Relaxed structures from a DFT study of Te on As's site at the As core of the 90° Shockley partial in GaAs (F-43m)

They can include metastable forms and reference structures, such as a clean host or a free molecule. Learned potentials proposed many of the starting structures, and made any amorphous part.

The defect in the dipole's cell (As287Ga288Te, charge -3), relaxed in r2SCAN:
576
Lattice="19.6274 -19.6999 0.0151 21.968 19.6999 -0.0305 0 0 16.0337" pbc="T T T"
As 20.427 -16.833 0.016
Ga 22.712 -15.998 0.013
As 15.65 -13.573 0.011
As 22.617 -13.54 0.007
Ga 17.969 -12.737 0.011
As 10.972 -10.287 0.015
As 17.954 -10.272 0.008
Ga 20.274 -9.447 0.004
As 20.314 -6.988 0.005
Ga 22.631 -6.156 0
Ga 29.5 -6.187 -0.001
Ga 8.599 -6.123 0.014
As 29.568 -3.753 0.004
As 36.247 -3.794 0.031
As 8.511 -3.663 0.017
As 22.747 -3.701 0.002
Ga 3.824 -2.867 0.014
Ga 18.184 -2.879 -0.001
Ga 25.066 -2.863 -0.003
As 38.223 -0.453 0.008
As 18.517 -0.434 -0.001
As 25.323 -0.412 0.002
Ga 1.14 0.409 0.029
As 35.392 2.738 0.004
As 21.125 2.863 -0.004
As 28.091 2.854 0.003
Ga 30.504 3.629 0.05
Ga 16.634 3.75 -0.005
Ga 23.459 3.698 0
Ga 37.689 3.656 -0.013
As 30.563 6.112 0.016
As 16.707 6.183 -0.005
As 23.575 6.156 -0.006
Ga 32.921 6.907 -0.006
Ga 19.001 6.989 -0.01
Ga 25.907 6.975 0
As 19.026 9.433 -0.01
As 25.944 9.437 -0.007
Ga 14.435 10.216 0.005
Ga 21.323 10.261 -0.013
Ga 28.272 10.258 0
As 14.415 12.643 0.029
As 21.29 12.712 -0.016
As 28.25 12.724 -0.012
Ga 16.695 13.482 0.001
Ga 23.59 13.541 -0.017
As 23.493 15.994 -0.021
Ga 18.861 16.796 -0.007
Ga 31.846 -2.905 0.055
As 3.479 -0.415 0.082
Ga 35.856 0.266 0.06
Ga 7.918 0.401 0.056
As 32.313 -0.534 0.156
Ga 13.877 0.621 0.27
Ga 11.637 0.615 1.305
Ga 12.177 -6.062 1.94
As 12.24 -3.576 1.851
As 10.961 2.938 1.894
Ga 8.701 7.031 1.94
As 16.965 -16.84 2.013
Ga 19.261 -16.001 2.017
As 19.159 -13.544 2.012
As 26.045 -13.496 1.986
Ga 14.45 -12.774 2.017
Ga 21.462 -12.72 2.009
As 14.458 -10.283 2.007
As 21.433 -10.264 2.006
As 28.31 -10.238 1.98
Ga 30.621 -9.472 1.989
Ga 9.815 -9.407 2.021
Ga 16.789 -9.448 2.014
Ga 23.735 -9.428 2.004
As 16.833 -6.977 2.018
As 23.767 -6.978 2.002
As 30.62 -7.049 1.989
As 9.83 -6.909 2.012
Ga 19.169 -6.162 2.012
Ga 26.074 -6.159 1.994
Ga 32.902 -6.215 2.043
As 5.038 -3.668 2.026
As 19.294 -3.702 2.02
As 26.169 -3.709 1.994
Ga 21.632 -2.865 2.009
Ga 28.476 -2.89 1.991
Ga 35.149 -2.868 2.029
Ga 14.68 -2.817 1.978
As 34.694 -0.493 2.045
As 21.903 -0.414 2.022
As 28.741 -0.445 1.961
Ga 17.486 0.403 2.029
Ga 24.237 0.429 2.009
Ga 39.332 0.407 1.987
As 31.691 2.728 2.038
As 4.237 2.874 2.002
As 17.704 2.86 1.999
As 24.597 2.874 2.009
Ga 34.138 3.506 2.004
Ga 20.007 3.692 2.003
Ga 26.972 3.681 2.023
Ga 6.488 3.762 1.96
Ga 13.203 3.827 1.965
As 34.091 6.032 1.994
As 20.122 6.147 1.995
As 13.264 6.246 1.992
As 27.067 6.151 2.008
Ga 29.423 6.945 2.031
Ga 15.572 6.988 1.999
Ga 22.432 6.983 1.998
As 15.585 9.419 2.004
As 22.473 9.44 1.994
As 29.455 9.434 2.007
Ga 17.877 10.237 1.998
Ga 24.787 10.273 1.995
As 17.849 12.674 1.999
As 24.768 12.732 1.991
Ga 20.129 13.521 1.991
Ga 27.084 13.571 1.995
As 20.036 15.967 1.987
Ga 22.307 16.811 1.984
As 22.018 19.268 1.993
As 32.895 -3.793 2.08
Ga 7.356 -2.791 2.063
As 15.197 -0.405 2.057
Ga 31.14 0.265 2.133
Ga 4.669 0.426 2.07
As 7.051 -0.335 2.204
As 11.748 -0.363 3.631
Ga 11.191 -2.754 3.912
Ga 35.962 0.363 3.877
Ga 9.851 3.815 3.924
As 9.843 6.246 3.937
As 20.433 -16.827 4.023
Ga 22.722 -15.996 4.023
As 15.679 -13.55 4.016
As 22.614 -13.543 4.014
Ga 17.993 -12.724 4.016
Ga 24.904 -12.713 4.005
As 10.977 -10.278 4.02
As 17.969 -10.264 4.013
As 24.867 -10.266 4.004
Ga 27.163 -9.457 3.99
Ga 13.298 -9.404 4.002
Ga 20.286 -9.442 4.011
As 20.327 -6.985 4.01
As 27.167 -7.026 3.997
As 13.32 -6.911 3.982
Ga 29.475 -6.286 3.988
Ga 22.641 -6.151 4.006
Ga 15.675 -6.12 4.021
Ga 8.678 -6.008 4.023
As 29.485 -3.877 3.977
As 36.272 -3.77 4.006
As 15.769 -3.652 4.032
As 22.761 -3.698 4.006
As 8.707 -3.498 4.03
Ga 3.802 -2.875 4.02
Ga 18.15 -2.859 4.022
Ga 25.081 -2.867 3.999
As 3.475 -0.419 4.025
As 25.346 -0.418 4.004
As 38.29 -0.435 4.006
Ga 1.158 0.419 4.011
Ga 14.044 0.395 4.045
Ga 20.817 0.417 4.047
Ga 27.681 0.371 3.969
As 28.139 2.818 4.019
As 35.445 2.812 3.998
As 14.272 2.871 3.953
As 21.129 2.867 4.009
As 7.569 3.005 3.991
Ga 16.57 3.677 3.996
Ga 23.461 3.706 4.007
Ga 37.744 3.686 3.985
As 16.678 6.129 3.997
As 30.592 6.068 4.037
As 23.582 6.168 4.002
Ga 32.934 6.92 3.993
Ga 12.135 7.035 3.994
Ga 18.978 6.955 3.999
Ga 25.914 6.997 4.001
As 19.016 9.404 3.997
As 12.132 9.46 3.995
As 25.965 9.466 3.998
Ga 14.441 10.226 4.004
Ga 21.312 10.247 3.998
Ga 28.298 10.308 3.999
As 14.428 12.652 4.01
As 21.286 12.699 3.994
As 28.309 12.79 3.994
Ga 16.705 13.495 4.001
Ga 23.582 13.533 3.994
As 23.48 15.985 3.991
Ga 18.892 16.807 3.993
Ga 31.731 -3.02 4.09
As 18.48 -0.413 4.087
Ga 30.585 3.557 4.052
Ga 8.079 0.617 4.29
As 31.272 -0.625 4.493
Ga 10.313 0.608 5.329
As 28.959 -0.569 5.817
As 34.936 -0.463 5.893
As 10.935 2.934 5.905
As 16.969 -16.832 6.032
Ga 19.269 -16.001 6.033
As 19.161 -13.542 6.026
As 26.041 -13.495 6.024
Ga 14.5 -12.72 6.017
Ga 21.465 -12.721 6.022
As 21.433 -10.264 6.018
As 14.481 -10.246 6.005
As 28.311 -10.244 5.995
Ga 30.615 -9.456 6.015
Ga 9.817 -9.406 6.022
Ga 16.81 -9.433 6.016
Ga 23.735 -9.431 6.008
As 16.851 -6.972 6.01
As 23.765 -6.982 6.011
As 30.615 -7.03 6.014
As 9.829 -6.91 6.026
Ga 32.92 -6.267 6.032
Ga 19.185 -6.158 6.014
Ga 26.074 -6.174 6.003
Ga 12.174 -6.062 6.006
As 5.014 -3.696 6.016
As 19.312 -3.703 6.011
As 26.159 -3.73 6.006
As 12.226 -3.572 6.004
Ga 28.464 -2.953 5.963
Ga 21.65 -2.867 6.012
Ga 35.122 -2.927 5.983
Ga 7.318 -2.812 6.015
As 21.959 -0.42 6.023
Ga 24.28 0.431 6.009
Ga 39.366 0.42 6.002
As 4.229 2.88 6.019
As 17.677 2.858 6.01
As 24.606 2.88 6.006
Ga 13.224 3.725 5.967
Ga 19.994 3.682 6.006
Ga 26.975 3.694 5.988
Ga 34.251 3.66 6.007
Ga 6.491 3.764 6.021
As 20.114 6.14 6.005
As 34.151 6.133 6.001
As 13.251 6.174 5.984
As 27.068 6.161 6.001
Ga 8.705 7.019 5.959
Ga 15.553 6.961 5.997
Ga 22.425 6.976 6.002
Ga 29.419 6.967 6.004
As 15.579 9.397 5.998
As 22.469 9.433 6.001
As 29.453 9.449 6.002
Ga 17.875 10.221 5.998
Ga 24.782 10.263 5.999
As 17.856 12.661 5.991
As 24.759 12.719 5.997
Ga 20.134 13.521 5.999
Ga 27.072 13.551 5.992
As 20.047 15.972 5.995
Ga 22.32 16.821 6.001
As 22.069 19.284 6.014
As 32.897 -3.843 6.055
Ga 14.633 -2.787 6.059
As 6.767 -0.4 6.096
Ga 4.489 0.417 6.064
Ga 17.296 0.414 6.082
As 31.919 2.79 6.068
As 14.907 -0.335 6.202
Ga 32.655 0.391 6.21
As 10.205 -0.387 7.635
Ga 10.818 -2.777 7.913
Ga 27.846 0.408 7.884
Ga 35.955 0.357 7.915
Ga 9.866 3.782 7.926
As 20.432 -16.827 8.045
Ga 22.718 -15.994 8.038
As 15.672 -13.547 8.03
As 22.621 -13.535 8.029
Ga 17.989 -12.722 8.032
Ga 24.901 -12.67 8.017
As 10.979 -10.267 8.032
As 17.965 -10.258 8.026
As 24.879 -10.226 8.015
Ga 13.31 -9.43 8.014
Ga 20.285 -9.438 8.023
Ga 27.183 -9.419 7.999
As 13.353 -6.953 7.99
As 20.325 -6.979 8.023
As 27.209 -6.974 8.009
Ga 29.519 -6.182 8.018
Ga 8.6 -6.121 8.032
Ga 15.7 -6.148 8.018
Ga 22.644 -6.149 8.018
As 36.262 -3.799 7.974
As 8.511 -3.662 8.036
As 15.827 -3.691 8.013
As 22.769 -3.692 8.02
As 29.573 -3.734 8.002
Ga 3.831 -2.866 8.039
Ga 18.186 -2.875 8.02
Ga 25.094 -2.855 8.007
As 18.518 -0.43 8.019
As 25.453 -0.413 7.961
As 38.27 -0.444 7.996
Ga 20.84 0.415 8.01
As 35.442 2.802 8.014
As 7.625 2.884 8.001
As 21.125 2.865 8.01
As 28.167 2.857 7.968
As 14.348 3.003 8.005
Ga 30.585 3.624 8.007
Ga 23.457 3.703 8.002
Ga 37.747 3.687 8.015
Ga 16.629 3.752 8.012
As 30.59 6.112 7.998
As 9.835 6.217 7.959
As 16.703 6.185 8.008
As 23.573 6.16 8.007
Ga 32.938 6.935 8.005
Ga 12.132 7 7.987
Ga 18.999 6.988 8.008
Ga 25.904 6.98 8.003
As 12.13 9.431 7.996
As 19.027 9.43 8.006
As 25.944 9.441 8.005
Ga 14.442 10.192 8.003
Ga 21.324 10.26 8.006
Ga 28.271 10.265 8.006
As 14.43 12.616 8.01
As 21.295 12.71 8.005
As 28.25 12.729 8.002
Ga 16.708 13.465 7.987
Ga 23.594 13.541 8.005
As 23.501 15.993 8.005
Ga 18.879 16.792 7.992
Ga 31.895 -3.02 8.109
As 3.496 -0.413 8.116
Ga 1.166 0.418 8.076
Ga 7.917 0.402 8.077
Ga 13.874 0.621 8.29
As 32.471 -0.635 8.458
Ga 11.636 0.615 9.324
As 34.741 -0.608 9.784
As 12.24 -3.575 9.87
As 10.96 2.937 9.912
Ga 19.266 -15.999 10.049
As 19.158 -13.543 10.037
As 26.044 -13.496 10.006
Ga 14.452 -12.774 10.035
Ga 21.464 -12.717 10.031
As 14.458 -10.283 10.027
As 21.437 -10.26 10.026
As 28.304 -10.24 10.002
Ga 30.61 -9.474 10.015
Ga 9.817 -9.405 10.041
Ga 16.79 -9.448 10.032
Ga 23.741 -9.422 10.023
As 16.836 -6.976 10.036
As 23.778 -6.97 10.021
As 30.607 -7.047 10.023
As 9.831 -6.908 10.031
Ga 19.174 -6.16 10.029
Ga 12.178 -6.061 9.961
Ga 26.088 -6.147 10.013
As 5.04 -3.671 10.049
As 19.304 -3.699 10.035
As 26.193 -3.694 10.013
Ga 35.145 -3.022 9.986
Ga 21.645 -2.861 10.022
Ga 28.512 -2.896 10.012
Ga 14.679 -2.816 9.996
As 21.949 -0.412 10.016
As 28.757 -0.437 9.97
Ga 17.484 0.407 10.046
Ga 24.308 0.424 9.978
Ga 39.295 0.41 10.021
As 4.24 2.874 10.025
As 17.703 2.865 10.015
As 24.61 2.874 9.997
Ga 34.135 3.516 10.016
Ga 20.007 3.695 10.018
Ga 26.98 3.678 9.985
Ga 6.489 3.763 9.981
Ga 13.202 3.826 9.982
As 34.088 6.037 10.008
As 27.072 6.149 9.998
As 13.264 6.244 10.01
As 20.121 6.15 10.014
Ga 8.7 7.029 9.961
Ga 15.572 6.985 10.014
Ga 22.432 6.983 10.013
Ga 29.422 6.956 10.01
As 15.584 9.414 10.017
As 22.473 9.44 10.012
As 29.455 9.44 10.007
Ga 17.876 10.235 10.009
Ga 24.788 10.27 10.011
As 17.845 12.675 10.004
As 24.769 12.729 10.012
Ga 20.127 13.518 10.006
Ga 27.086 13.568 10.014
As 20.03 15.966 9.999
Ga 22.303 16.812 10.002
As 21.991 19.269 10.017
As 16.964 -16.837 10.05
Ga 32.926 -6.351 10.051
As 32.922 -3.95 10.085
Ga 7.357 -2.792 10.085
As 15.197 -0.404 10.075
Ga 4.676 0.427 10.101
Ga 31.028 0.416 10.067
As 31.656 2.809 10.06
As 7.056 -0.336 10.228
As 11.749 -0.363 11.649
Ga 11.192 -2.754 11.93
Ga 9.852 3.812 11.942
As 20.435 -16.83 12.048
Ga 22.724 -15.993 12.045
As 15.644 -13.587 12.039
As 22.617 -13.539 12.034
Ga 17.967 -12.746 12.039
Ga 24.907 -12.704 12.025
As 10.975 -10.289 12.04
As 17.957 -10.281 12.032
As 24.875 -10.253 12.024
Ga 20.277 -9.45 12.029
Ga 13.294 -9.413 12.024
Ga 27.172 -9.434 12.012
As 20.326 -6.991 12.027
As 27.185 -6.994 12.02
As 13.319 -6.917 12
Ga 29.49 -6.218 12.029
Ga 15.673 -6.123 12.038
Ga 22.642 -6.149 12.023
Ga 8.678 -6.011 12.042
As 29.523 -3.779 12.036
As 36.255 -3.789 12.024
As 15.77 -3.654 12.047
As 22.771 -3.695 12.02
As 8.707 -3.501 12.049
Ga 3.795 -2.878 12.039
Ga 18.152 -2.859 12.034
Ga 25.095 -2.858 12.02
As 38.13 -0.459 11.967
As 3.458 -0.422 12.043
As 25.371 -0.408 12.004
Ga 1.134 0.413 12.035
Ga 20.838 0.414 12.042
Ga 27.697 0.437 11.998
As 35.362 2.749 12.022
As 14.275 2.871 11.97
As 21.137 2.865 12.017
As 28.094 2.871 12.018
As 7.572 3.003 12.009
Ga 37.69 3.642 12.016
Ga 16.572 3.681 12.014
Ga 23.472 3.7 12.01
As 16.677 6.135 12.018
As 30.563 6.124 12.033
As 9.842 6.243 11.955
As 23.588 6.162 12.011
Ga 32.925 6.905 12.022
Ga 12.133 7.03 12.012
Ga 18.977 6.961 12.017
Ga 25.921 6.986 12.008
As 19.01 9.412 12.016
As 12.129 9.454 12.013
As 25.968 9.457 12.01
Ga 14.446 10.197 12.03
Ga 21.309 10.248 12.015
Ga 28.3 10.298 12.013
As 21.278 12.7 12.014
As 28.31 12.783 12.01
Ga 16.699 13.478 12.011
Ga 23.577 13.53 12.012
As 23.471 15.983 12.01
Ga 18.868 16.795 11.999
Ga 31.84 -3.135 12.098
As 18.494 -0.414 12.093
Ga 35.722 0.283 12.055
Ga 14.045 0.395 12.062
Ga 30.493 3.648 12.074
As 14.432 12.613 12.05
Te 32.206 -0.537 12.155
Ga 8.084 0.616 12.311
Ga 10.317 0.609 13.348
As 10.938 2.934 13.922
As 16.938 -16.855 14.047
Ga 19.245 -16.016 14.046
As 19.148 -13.555 14.042
As 26.041 -13.495 14.041
Ga 14.437 -12.788 14.04
Ga 21.455 -12.726 14.038
As 14.453 -10.295 14.022
As 21.43 -10.267 14.035
As 28.309 -10.245 14.012
Ga 16.786 -9.462 14.032
Ga 30.609 -9.456 14.029
Ga 9.816 -9.413 14.042
Ga 23.733 -9.426 14.025
As 16.839 -6.993 14.026
As 23.768 -6.974 14.029
As 30.61 -7.031 14.034
As 9.829 -6.916 14.043
Ga 19.174 -6.17 14.028
Ga 12.173 -6.065 14.023
Ga 26.077 -6.149 14.026
As 5.013 -3.702 14.032
As 19.306 -3.712 14.023
As 26.177 -3.698 14.03
As 12.227 -3.575 14.021
Ga 21.644 -2.873 14.023
Ga 35.177 -2.932 14.048
Ga 7.315 -2.814 14.031
As 21.954 -0.424 14.028
As 28.722 -0.433 14.021
Ga 24.272 0.431 14.014
Ga 39.245 0.383 14.004
As 4.233 2.878 14.035
As 17.683 2.859 14.024
As 24.593 2.878 14.024
Ga 13.227 3.724 13.984
Ga 20.002 3.681 14.019
Ga 26.95 3.7 14.032
Ga 6.493 3.764 14.037
As 34.079 6.014 14.024
As 20.118 6.14 14.02
As 13.253 6.172 14.001
As 27.061 6.163 14.023
Ga 8.704 7.018 13.975
Ga 15.554 6.963 14.023
Ga 22.431 6.971 14.017
Ga 29.41 6.969 14.039
As 15.577 9.4 14.035
As 22.47 9.429 14.017
As 29.449 9.449 14.025
Ga 17.869 10.233 14.02
Ga 24.785 10.254 14.015
As 17.838 12.675 14.023
As 24.758 12.713 14.012
Ga 20.119 13.526 14.016
Ga 27.072 13.544 14.009
As 20.021 15.976 14.014
Ga 22.296 16.82 14.013
As 21.992 19.278 14.009
Ga 32.917 -6.278 14.067
As 32.936 -3.874 14.115
Ga 28.488 -2.882 14.051
Ga 14.635 -2.788 14.074
As 34.756 -0.563 14.101
As 6.765 -0.402 14.11
Ga 4.487 0.415 14.075
Ga 17.306 0.414 14.091
As 31.63 2.758 14.076
Ga 34.096 3.479 14.051
As 14.914 -0.335 14.215
Ga 31.043 0.321 14.329
As 10.206 -0.388 15.651
Ga 10.819 -2.778 15.928
Ga 9.867 3.783 15.941
Ga 24.897 -12.674 16.032
As 24.873 -10.232 16.03
Ga 13.301 -9.443 16.028
Ga 27.176 -9.423 16.015
As 13.349 -6.963 16.005
As 27.197 -6.983 16.025
Ga 15.695 -6.155 16.032
As 15.825 -3.696 16.028
Ga 20.839 0.413 16.023
Ga 27.646 0.415 16.018
As 7.627 2.884 16.016
As 14.351 3.003 16.021
As 9.837 6.217 15.974
Ga 12.134 7 16
As 12.132 9.429 16.006
